Relaxed structures from a DFT study of In on Nb's site in Nb (Im-3m)

They can include metastable forms and reference structures, such as a clean host or a free molecule. Learned potentials proposed many of the starting structures, and made any amorphous part.

A periodic cell (InNb215), relaxed in r2SCAN:
216
Lattice="-9.9131 9.9131 9.9131 9.9131 -9.9131 9.9131 9.9131 9.9131 -9.9131" pbc="T T T"
Nb 8.21 8.21 -8.21
Nb 6.585 6.585 -6.585
Nb 9.913 6.603 -6.603
Nb 6.603 9.913 -6.603
Nb 4.957 4.957 -4.957
Nb 8.265 4.955 -4.955
Nb 11.561 4.955 -4.955
Nb 4.955 8.265 -4.955
Nb 8.266 8.266 -4.962
Nb 4.955 11.561 -4.955
Nb 3.328 3.328 -3.328
Nb 6.613 3.301 -3.301
Nb 9.913 3.302 -3.302
Nb 13.214 3.301 -3.301
Nb 3.301 6.613 -3.301
Nb 6.613 6.613 -3.3
Nb 9.913 6.608 -3.302
Nb 3.302 9.913 -3.302
Nb 6.608 9.913 -3.302
Nb 3.301 13.214 -3.301
Nb 1.704 1.704 -1.704
Nb 8.258 1.653 -1.653
Nb 11.568 1.653 -1.653
Nb 8.262 4.957 -1.651
Nb 11.564 4.957 -1.651
Nb 1.653 8.258 -1.653
Nb 4.957 8.262 -1.651
Nb 8.26 8.26 -1.655
Nb 1.653 11.568 -1.653
Nb 4.957 11.564 -1.651
Nb 4.951 1.647 -1.647
Nb 14.875 1.647 -1.647
Nb 1.647 4.951 -1.647
Nb 4.958 4.958 -1.648
Nb 1.647 14.875 -1.647
In 0 0 0
Nb 3.292 0 0
Nb 6.625 0 0
Nb 9.913 0 0
Nb 13.201 0 0
Nb 16.535 0 0
Nb 0 3.292 0
Nb 3.31 3.31 0
Nb 6.611 3.305 0
Nb 9.913 3.305 0
Nb 13.215 3.305 0
Nb 0 6.625 0
Nb 3.305 6.611 0
Nb 6.611 6.611 0
Nb 9.913 6.608 0
Nb 0 9.913 0
Nb 3.305 9.913 0
Nb 6.608 9.913 0
Nb 0 13.201 0
Nb 3.305 13.215 0
Nb 0 16.535 0
Nb 4.951 -1.647 1.647
Nb 14.875 -1.647 1.647
Nb 4.951 1.647 1.647
Nb 14.875 1.647 1.647
Nb -1.647 4.951 1.647
Nb 1.647 4.951 1.647
Nb 4.958 4.958 1.648
Nb -1.647 14.875 1.647
Nb 1.647 14.875 1.647
Nb 1.704 -1.704 1.704
Nb 8.258 -1.653 1.653
Nb 11.568 -1.653 1.653
Nb -1.704 1.704 1.704
Nb 1.704 1.704 1.704
Nb 8.258 1.653 1.653
Nb 11.568 1.653 1.653
Nb 8.262 4.957 1.651
Nb 11.564 4.957 1.651
Nb -1.653 8.258 1.653
Nb 1.653 8.258 1.653
Nb 4.957 8.262 1.651
Nb 8.26 8.26 1.655
Nb -1.653 11.568 1.653
Nb 1.653 11.568 1.653
Nb 4.957 11.564 1.651
Nb 3.328 -3.328 3.328
Nb 6.613 -3.301 3.301
Nb 9.913 -3.302 3.302
Nb 13.214 -3.301 3.301
Nb 0 0 3.292
Nb 3.31 0 3.31
Nb 6.611 0 3.305
Nb 9.913 0 3.305
Nb 13.215 0 3.305
Nb -3.328 3.328 3.328
Nb 0 3.31 3.31
Nb 3.328 3.328 3.328
Nb 6.613 3.301 3.301
Nb 9.913 3.302 3.302
Nb 13.214 3.301 3.301
Nb -3.301 6.613 3.301
Nb 0 6.611 3.305
Nb 3.301 6.613 3.301
Nb 6.613 6.613 3.3
Nb 9.913 6.608 3.302
Nb -3.302 9.913 3.302
Nb 0 9.913 3.305
Nb 3.302 9.913 3.302
Nb 6.608 9.913 3.302
Nb -3.301 13.214 3.301
Nb 0 13.215 3.305
Nb 3.301 13.214 3.301
Nb 4.957 -4.957 4.957
Nb 8.265 -4.955 4.955
Nb 11.561 -4.955 4.955
Nb 8.262 -1.651 4.957
Nb 11.564 -1.651 4.957
Nb 1.647 -1.647 4.951
Nb 4.958 -1.648 4.958
Nb -1.647 1.647 4.951
Nb 1.647 1.647 4.951
Nb 4.958 1.648 4.958
Nb 8.262 1.651 4.957
Nb 11.564 1.651 4.957
Nb -4.957 4.957 4.957
Nb -1.648 4.958 4.958
Nb 1.648 4.958 4.958
Nb 4.957 4.957 4.957
Nb 8.265 4.955 4.955
Nb 11.561 4.955 4.955
Nb -4.955 8.265 4.955
Nb -1.651 8.262 4.957
Nb 1.651 8.262 4.957
Nb 4.955 8.265 4.955
Nb 8.266 8.266 4.962
Nb -4.955 11.561 4.955
Nb -1.651 11.564 4.957
Nb 1.651 11.564 4.957
Nb 4.955 11.561 4.955
Nb 6.585 -6.585 6.585
Nb 9.913 -6.603 6.603
Nb 3.301 -3.301 6.613
Nb 6.613 -3.3 6.613
Nb 9.913 -3.302 6.608
Nb 0 0 6.625
Nb 3.305 0 6.611
Nb 6.611 0 6.611
Nb 9.913 0 6.608
Nb -3.301 3.301 6.613
Nb 0 3.305 6.611
Nb 3.301 3.301 6.613
Nb 6.613 3.3 6.613
Nb 9.913 3.302 6.608
Nb -6.585 6.585 6.585
Nb -3.3 6.613 6.613
Nb 0 6.611 6.611
Nb 3.3 6.613 6.613
Nb 6.585 6.585 6.585
Nb 9.913 6.603 6.603
Nb -6.603 9.913 6.603
Nb -3.302 9.913 6.608
Nb 0 9.913 6.608
Nb 3.302 9.913 6.608
Nb 6.603 9.913 6.603
Nb 8.21 -8.21 8.21
Nb -8.21 8.21 8.21
Nb 8.21 8.21 8.21
Nb 4.955 -4.955 8.265
Nb 8.266 -4.962 8.266
Nb 1.653 -1.653 8.258
Nb 4.957 -1.651 8.262
Nb 8.26 -1.655 8.26
Nb -1.653 1.653 8.258
Nb 1.653 1.653 8.258
Nb 4.957 1.651 8.262
Nb 8.26 1.655 8.26
Nb -4.955 4.955 8.265
Nb -1.651 4.957 8.262
Nb 1.651 4.957 8.262
Nb 4.955 4.955 8.265
Nb 8.266 4.962 8.266
Nb -4.962 8.266 8.266
Nb -1.655 8.26 8.26
Nb 1.655 8.26 8.26
Nb 4.962 8.266 8.266
Nb 6.603 -6.603 9.913
Nb 3.302 -3.302 9.913
Nb 6.608 -3.302 9.913
Nb 0 0 9.913
Nb 3.305 0 9.913
Nb 6.608 0 9.913
Nb -3.302 3.302 9.913
Nb 0 3.305 9.913
Nb 3.302 3.302 9.913
Nb 6.608 3.302 9.913
Nb -6.603 6.603 9.913
Nb -3.302 6.608 9.913
Nb 0 6.608 9.913
Nb 3.302 6.608 9.913
Nb 6.603 6.603 9.913
Nb 4.955 -4.955 11.561
Nb 1.653 -1.653 11.568
Nb 4.957 -1.651 11.564
Nb -1.653 1.653 11.568
Nb 1.653 1.653 11.568
Nb 4.957 1.651 11.564
Nb -4.955 4.955 11.561
Nb -1.651 4.957 11.564
Nb 1.651 4.957 11.564
Nb 4.955 4.955 11.561
Nb 3.301 -3.301 13.214
Nb 0 0 13.201
Nb 3.305 0 13.215
Nb -3.301 3.301 13.214
Nb 0 3.305 13.215
Nb 3.301 3.301 13.214
Nb 1.647 -1.647 14.875
Nb -1.647 1.647 14.875
Nb 1.647 1.647 14.875
Nb 0 0 16.535
